Hf3Pt (Cmcm)

This crystal was built from Hf3Co (Cmcm; itself a constructed crystal) by replacing Co by Pt.

How was it computed?
We optimised the atoms and lattice with plane-wave r2SCAN in our DFT code, keeping the symmetry. We then ran the hybrid HSE06 (our DFT code) on the result. For comparison we relaxed it with PBEsol (our DFT code) and the machine-learned potential PET-OMat-S.

Computing times, on virtual CPUs of a shared AMD EPYC server
Method | k-points | One run
r2SCAN (our DFT code) | 12×12×4 | 98 s on 2 CPUs
r2SCAN (VASP) | 12×12×4 | not given
PBEsol (our DFT code) | 12×12×4 | 1.9 min on 1 CPU
r2SCAN+rVV10 (our DFT code) | 12×12×4 | 66 s on 2 CPUs
HSE06 (our DFT code) | 10×10×3 | 1.9 min on 12 CPUs
PET-OMat-S | n/a | under 1 s on 1 CPU
One run is the wall time to compute the 8-atom cell from scratch, at fixed geometry with those k-points, plus any analysis of its bands, orbitals and charges, which differs between methods.

HSE06 tends to make a metal's bands too wide and its moments too large, so a GGA is often nearer to measurement. The density of states is a broadened average over interpolated bands, and can be 20% or more from the value at the Fermi level itself.

What does the calculation predict?
Property | r2SCAN | HSE06 | PBEsol | PET-OMat-S
Formation energy (eV/atom) | −0.587 | n/a | −0.539 | −0.570
Volume per atom (Å³) | 20.65 | n/a | 20.04 | 20.71
Bulk modulus (GPa) | n/a | n/a | n/a | 127
Density of states at E_F (states/eV per atom) | 1.03 | 0.74 | 1.13 | n/a
Highest phonon at Γ (cm⁻¹) | n/a | n/a | 164 | 157

It has no band gap in r2SCAN, and the states at the Fermi level are mainly Hf d. It has none in HSE06 either.

What is known of its stability?
At 0 K, PBEsol finds no imaginary vibration at the zone centre.

Where are the atoms?
The crystal is orthorhombic (Cmcm). Its primitive cell in extended XYZ format, in Å:
8
Lattice="1.6436 -5.5358 0 1.6436 5.5358 0 0 0 9.077" pbc="T T T"
Pt 1.644 2.989 2.269
Pt 1.644 -2.989 6.808
Hf 1.644 -4.793 2.269
Hf 1.644 4.793 6.808
Hf 1.644 -1.439 0.426
Hf 1.644 1.439 8.651
Hf 1.644 1.439 4.964
Hf 1.644 -1.439 4.113